Relaxed surfaces of NiCa4O5 (C2/m)

Miller indices refer to the conventional cell with roughly a = 11.0 Å, b = 3.3 Å, c = 8.1 Å, beta = 119.5°. A slab's termination, or an adsorbate's site, needn't be the most stable one. Unless it was free, the lattice is the bulk crystal's, which may come from another functional.

A (31-2) slab (20 Ca, 5 Ni and 25 O atoms, net moment 10 μB), relaxed in r2SCAN:
50
Lattice="7.3733 0 0 -0.0251 7.406 0 0 0 24.5553" pbc="T T F"
Ca 1.434 2.872 7.55
O 2.083 0.676 7.647
Ca 4.48 1.435 7.6
O 6.656 2.096 7.624
O 3.664 3.71 7.575
Ca 5.89 4.542 7.617
Ca 2.876 5.945 7.616
O 0.678 5.306 7.665
O 5.226 6.7 7.841
Ni 7.322 7.38 7.895
O 4.402 1.418 9.91
Ca 6.598 2.165 9.922
O 1.441 2.959 9.912
Ca 3.663 3.75 9.938
O 5.863 4.495 9.931
O 7.218 7.349 9.928
Ca 2.208 0.7 9.955
Ca 0.703 5.198 9.965
O 2.994 5.95 10.02
Ni 5.084 6.646 9.958
Ca 4.364 1.406 12.244
O 4.981 6.607 12.169
O 2.173 0.65 12.282
O 6.586 2.207 12.278
Ca 1.434 3.008 12.311
O 3.625 3.765 12.274
Ca 5.83 4.468 12.263
Ni 2.886 5.91 12.278
Ca 7.316 7.352 12.292
O 0.792 5.213 12.386
O 2.778 5.871 14.535
Ca 2.135 0.664 14.617
O 4.356 1.455 14.643
Ca 6.574 2.249 14.633
O 1.396 2.996 14.645
Ca 3.59 3.715 14.601
O 5.928 4.472 14.628
Ni 0.688 5.174 14.597
Ca 5.07 6.622 14.59
O 7.283 7.326 14.625
Ni 5.824 4.44 16.66
O 0.547 5.121 16.715
O 6.515 2.318 16.931
O 3.715 3.739 16.909
Ca 2.896 5.876 16.939
O 5.095 6.515 16.89
Ca 7.256 7.279 16.938
O 2.133 0.705 16.98
Ca 4.364 1.543 17.005
Ca 1.318 2.979 16.956

A (101) slab (20 Ca, 5 Ni and 25 O atoms, net moment 10 μB), relaxed in r2SCAN:
50
Lattice="3.3115 0 0 0 16.3974 0 0 0 24.5362" pbc="T T F"
Ca 1.656 1.618 7.521
O 0 3.293 7.577
Ca 1.656 5.01 7.609
Ca 1.656 8.308 7.587
Ca 1.656 14.621 7.556
O 0 16.318 7.559
O 0 6.66 7.669
O 0 10.033 7.671
O 0 12.904 7.678
Ni 1.656 11.465 7.868
O 1.656 1.677 9.933
Ca 0 3.299 9.919
O 1.656 5.074 9.88
Ni 0 6.577 9.854
O 1.656 8.067 9.87
Ca 0 9.808 9.929
O 1.656 11.444 9.95
Ca 0 13.087 9.946
O 1.656 14.74 9.933
Ca 0 0.036 9.954
O 0 3.114 12.247
Ca 1.656 4.886 12.194
O 0 6.51 12.152
Ca 1.656 8.141 12.175
O 0 0.165 12.289
Ni 1.656 1.639 12.268
O 0 9.838 12.268
Ca 1.656 14.789 12.343
Ca 1.656 11.535 12.361
O 0 13.165 12.384
O 1.656 1.602 14.603
Ca 0 3.243 14.582
O 1.656 4.936 14.604
Ca 0 6.589 14.59
O 1.656 8.232 14.586
Ca 0 9.867 14.607
Ca 0 16.377 14.617
O 1.656 11.609 14.667
Ni 0 13.099 14.682
O 1.656 14.602 14.656
Ni 1.656 8.211 16.668
O 0 6.772 16.858
O 0 9.643 16.865
Ca 1.656 11.368 16.949
O 0 13.016 16.867
Ca 1.656 14.666 16.927
Ca 1.656 1.66 17.016
O 0 3.358 16.977
Ca 1.656 5.055 16.98
O 0 16.383 16.96

A (201) slab (32 Ca, 8 Ni and 40 O atoms, net moment 16 μB), relaxed in r2SCAN:
80
Lattice="6.6231 0 0 1.6558 11.7147 0 0 0 28.14" pbc="T T F"
O 3.172 10.022 7.891
O 6.763 10.021 7.892
Ni 1.656 11.061 7.93
Ca 4.968 8.568 8.143
Ca 1.656 8.334 8.255
O 3.346 6.904 8.632
O 6.589 6.904 8.632
Ca 1.652 5.311 8.876
Ca 4.969 5.349 8.868
O 3.306 3.692 9.158
O 6.629 3.68 9.182
Ca 1.687 2.086 9.409
Ca 4.936 2.096 9.404
O 6.622 0.428 9.558
O 3.313 0.524 9.919
Ca 3.37 10.554 10.117
Ca 6.565 10.556 10.117
O 4.967 8.837 10.447
O 1.658 8.796 10.492
Ni 3.318 7.347 10.759
Ni 6.617 7.353 10.766
O 1.66 5.882 11.081
O 4.963 5.896 11.091
Ca 3.314 4.175 11.469
Ca 6.621 4.181 11.471
O 1.641 2.589 11.794
O 4.983 2.588 11.786
Ca 3.313 1.008 12.157
Ca 6.622 1 12.154
O 3.296 11.044 12.431
O 6.639 11.043 12.435
Ca 1.656 9.373 12.702
Ca 4.967 9.374 12.711
O 3.316 7.78 13.044
O 6.618 7.776 13.02
Ca 1.656 6.208 13.372
Ca 4.967 6.204 13.38
O 3.31 4.445 13.748
O 6.625 4.457 13.776
Ni 1.654 3.013 14.065
Ni 4.969 3.012 14.075
O 3.313 1.579 14.392
O 6.622 1.568 14.364
Ca 3.312 11.535 14.76
Ca 6.623 11.531 14.768
O 1.661 9.963 15.12
O 4.963 9.96 15.096
Ca 3.312 8.365 15.429
Ca 6.623 8.366 15.438
O 1.64 6.697 15.705
O 4.983 6.696 15.709
Ca 3.31 5.017 15.983
Ca 6.624 5.024 15.986
O 4.982 3.436 16.346
O 1.64 3.437 16.354
Ca 3.309 1.85 16.671
Ca 6.625 1.843 16.669
O 1.66 0.129 17.049
O 4.963 0.143 17.059
Ni 1.662 10.387 17.374
Ni 4.961 10.392 17.381
O 6.621 8.943 17.648
O 3.312 8.902 17.693
Ca 1.714 7.183 18.023
Ca 4.909 7.185 18.023
O 3.31 5.5 18.221
O 6.624 5.596 18.582
Ca 1.687 3.928 18.736
Ca 4.936 3.938 18.731
O 3.317 2.333 18.982
O 6.618 2.345 18.958
Ca 1.654 0.675 19.272
Ca 4.971 0.714 19.264
O 1.69 10.835 19.508
O 4.933 10.836 19.508
Ca 6.623 9.406 19.885
Ca 3.311 9.171 19.997
Ni 6.623 6.678 20.21
O 1.516 7.718 20.248
O 5.107 7.718 20.249
